Relaxed structures: Pm-3m FeNi3(110) on P-31m Ta2N(10-10)

3 cells of FeNi3(110) on 2 of Ta2N(10-10), with [1-10] along [0001]; the film is strained by +0.4% and −0.7% in the plane and +0.1% along its normal. The learned potential PET-MAD placed the film on the substrate, for up to three pairs of terminations. DFT then relaxed up to 6 Å on each side of the interface, with the rest of the substrate held and the rest of the film rigid, and the same atoms of each slab alone.

The interface (15 Fe, 18 N, 45 Ni and 36 Ta atoms), relaxed in r2SCAN+rVV10:
114
Lattice="4.9232 0 0 0 10.5583 0 0 0 38.4" pbc="T T F"
N 2.459 2.641 6.613
N 2.459 7.92 6.613
Ta 3.489 0.927 6.767
Ta 1.423 4.347 6.759
Ta 3.489 6.206 6.767
Ta 1.423 9.627 6.759
N 0 0.001 8.072
Ta 1.209 1.736 8.142
Ta 3.714 3.539 8.139
N 0 5.28 8.072
Ta 1.209 7.015 8.142
Ta 3.714 8.819 8.139
Ta 3.705 0.862 9.671
N 2.462 2.643 9.665
Ta 1.208 4.417 9.671
Ta 3.705 6.142 9.671
N 2.462 7.922 9.665
Ta 1.208 9.696 9.671
Ta 1.22 1.767 11.199
Ta 3.703 3.51 11.197
N 2.462 5.278 11.195
Ta 1.22 7.046 11.199
Ta 3.703 8.789 11.197
N 2.462 10.557 11.195
Ta 3.71 0.88 12.72
N 0 2.64 12.72
Ta 1.213 4.399 12.72
Ta 3.71 6.159 12.72
N 0 7.919 12.72
Ta 1.213 9.678 12.72
N 2.467 0.009 14.249
N 2.456 5.27 14.249
Ta 1.222 7.036 14.226
Ta 3.701 8.801 14.226
Ta 1.215 1.768 14.257
Ta 3.708 3.51 14.257
Ta 3.726 6.157 15.739
N 2.462 7.918 15.745
Ta 1.197 9.679 15.739
Ta 3.702 0.881 15.801
N 2.462 2.639 15.802
Ta 1.222 4.397 15.801
Ta 1.178 7.038 17.279
Ta 3.745 8.799 17.28
N 4.9 0.029 17.359
Ta 1.185 1.782 17.356
Ta 3.738 3.496 17.357
N 0.023 5.249 17.357
Ta 3.553 6.191 18.645
N 2.462 7.917 18.647
Ta 1.37 9.644 18.648
N 2.461 2.64 18.741
Ta 3.598 0.859 18.902
Ta 1.325 4.421 18.901
Ni 4.92 2.646 20.444
Ni 0.032 6.229 20.646
Ni 4.884 9.625 20.647
Fe 2.459 2.643 20.68
Fe 2.377 6.257 20.817
Fe 2.536 9.602 20.825
Ni 1.221 0.869 21.767
Ni 3.688 0.902 21.767
Ni 1.229 4.393 21.762
Ni 3.693 4.427 21.76
Ni 3.71 7.896 21.953
Ni 1.206 7.957 21.953
Fe 4.92 2.649 22.99
Ni 2.458 2.648 23.067
Fe 0.005 6.127 23.104
Fe 4.911 9.725 23.105
Ni 2.46 6.143 23.164
Ni 2.456 9.71 23.168
Ni 1.225 0.917 24.32
Ni 3.689 0.917 24.324
Ni 1.227 4.379 24.323
Ni 3.69 4.379 24.319
Ni 1.228 7.923 24.371
Ni 3.688 7.928 24.371
Fe 2.458 2.648 25.573
Ni 4.92 2.648 25.558
Fe 2.458 6.151 25.587
Ni 4.918 6.152 25.572
Fe 2.458 9.702 25.588
Ni 4.921 9.701 25.572
Ni 1.227 0.888 26.809
Ni 3.689 0.888 26.809
Ni 1.227 4.407 26.809
Ni 3.689 4.407 26.809
Ni 1.227 7.926 26.809
Ni 3.689 7.926 26.809
Ni 2.458 2.647 28.05
Fe 4.92 2.647 28.05
Ni 2.458 6.167 28.05
Fe 4.92 6.167 28.05
Ni 2.458 9.686 28.05
Fe 4.92 9.686 28.05
Ni 1.227 0.888 29.291
Ni 3.689 0.888 29.291
Ni 1.227 4.407 29.291
Ni 3.689 4.407 29.291
Ni 1.227 7.926 29.291
Ni 3.689 7.926 29.291
Fe 2.458 2.647 30.531
Ni 4.92 2.647 30.531
Fe 2.458 6.167 30.531
Ni 4.92 6.167 30.531
Fe 2.458 9.686 30.531
Ni 4.92 9.686 30.531
Ni 1.227 0.888 31.772
Ni 3.689 0.888 31.772
Ni 1.227 4.407 31.772
Ni 3.689 4.407 31.772
Ni 1.227 7.926 31.772
Ni 3.689 7.926 31.772

The strained slab of Pm-3m FeNi3(110) alone (15 Fe and 45 Ni atoms), relaxed in r2SCAN+rVV10:
60
Lattice="4.9232 0 0 0 10.5583 0 0 0 25.6" pbc="T T F"
Fe 2.461 2.648 7.319
Ni 4.923 2.648 7.349
Fe 2.461 6.167 7.319
Ni 4.923 6.167 7.349
Fe 2.461 9.687 7.319
Ni 4.923 9.687 7.349
Ni 1.236 0.888 8.416
Ni 3.686 0.888 8.416
Ni 1.236 4.407 8.416
Ni 3.686 4.407 8.416
Ni 1.236 7.927 8.416
Ni 3.686 7.927 8.416
Ni 2.461 2.647 9.695
Fe 4.922 2.648 9.711
Ni 2.461 6.167 9.695
Fe 4.922 6.167 9.711
Ni 2.461 9.686 9.695
Fe 4.922 9.687 9.711
Ni 1.231 0.888 10.943
Ni 3.691 0.888 10.943
Ni 1.231 4.407 10.943
Ni 3.691 4.407 10.943
Ni 1.231 7.927 10.943
Ni 3.691 7.927 10.943
Fe 2.461 2.648 12.183
Ni 4.922 2.648 12.183
Fe 2.461 6.167 12.183
Ni 4.922 6.167 12.183
Fe 2.461 9.687 12.183
Ni 4.922 9.687 12.183
Ni 1.23 0.888 13.42
Ni 3.691 0.888 13.42
Ni 1.23 4.407 13.42
Ni 3.691 4.407 13.42
Ni 1.23 7.927 13.42
Ni 3.691 7.927 13.42
Ni 2.461 2.648 14.661
Fe 4.922 2.648 14.661
Ni 2.461 6.167 14.661
Fe 4.922 6.167 14.661
Ni 2.461 9.687 14.661
Fe 4.922 9.687 14.661
Ni 1.23 0.888 15.902
Ni 3.691 0.888 15.902
Ni 1.23 4.407 15.902
Ni 3.691 4.407 15.902
Ni 1.23 7.927 15.902
Ni 3.691 7.927 15.902
Fe 2.461 2.648 17.142
Ni 4.922 2.648 17.142
Fe 2.461 6.167 17.142
Ni 4.922 6.167 17.142
Fe 2.461 9.687 17.142
Ni 4.922 9.687 17.142
Ni 1.23 0.888 18.383
Ni 3.691 0.888 18.383
Ni 1.23 4.407 18.383
Ni 3.691 4.407 18.383
Ni 1.23 7.927 18.383
Ni 3.691 7.927 18.383

The strained slab of Pm-3m FeNi3(110) alone (15 Fe and 45 Ni atoms), relaxed in r2SCAN+rVV10:
60
Lattice="4.9232 0 0 0 10.5583 0 0 0 25.6" pbc="T T F"
Ni 2.471 0.809 7.317
Ni 4.919 0.809 7.317
Ni 2.471 4.329 7.317
Ni 4.919 4.329 7.317
Ni 2.471 7.848 7.317
Ni 4.919 7.848 7.317
Fe 3.695 2.569 8.42
Fe 3.695 6.088 8.42
Fe 3.695 9.608 8.42
Ni 1.233 2.569 8.457
Ni 1.233 6.089 8.457
Ni 1.233 9.608 8.457
Ni 0 0.809 9.713
Ni 2.466 0.809 9.713
Ni 0 4.329 9.713
Ni 2.466 4.329 9.713
Ni 0 7.848 9.713
Ni 2.466 7.848 9.713
Fe 1.233 2.569 10.932
Ni 3.695 2.569 10.945
Fe 1.233 6.088 10.932
Ni 3.695 6.088 10.945
Fe 1.233 9.608 10.932
Ni 3.695 9.608 10.945
Ni 0.004 0.809 12.18
Ni 2.462 0.809 12.18
Ni 0.004 4.329 12.18
Ni 2.462 4.329 12.18
Ni 0.004 7.848 12.18
Ni 2.462 7.848 12.18
Ni 1.233 2.569 13.42
Fe 3.695 2.569 13.42
Ni 1.233 6.089 13.42
Fe 3.695 6.089 13.42
Ni 1.233 9.608 13.42
Fe 3.695 9.608 13.42
Ni 0.003 0.809 14.661
Ni 2.464 0.809 14.661
Ni 0.003 4.329 14.661
Ni 2.464 4.329 14.661
Ni 0.003 7.848 14.661
Ni 2.464 7.848 14.661
Fe 1.233 2.569 15.902
Ni 3.695 2.569 15.902
Fe 1.233 6.089 15.902
Ni 3.695 6.089 15.902
Fe 1.233 9.608 15.902
Ni 3.695 9.608 15.902
Ni 0.003 0.809 17.142
Ni 2.464 0.809 17.142
Ni 0.003 4.329 17.142
Ni 2.464 4.329 17.142
Ni 0.003 7.848 17.142
Ni 2.464 7.848 17.142
Ni 1.233 2.569 18.383
Fe 3.695 2.569 18.383
Ni 1.233 6.089 18.383
Fe 3.695 6.089 18.383
Ni 1.233 9.608 18.383
Fe 3.695 9.608 18.383
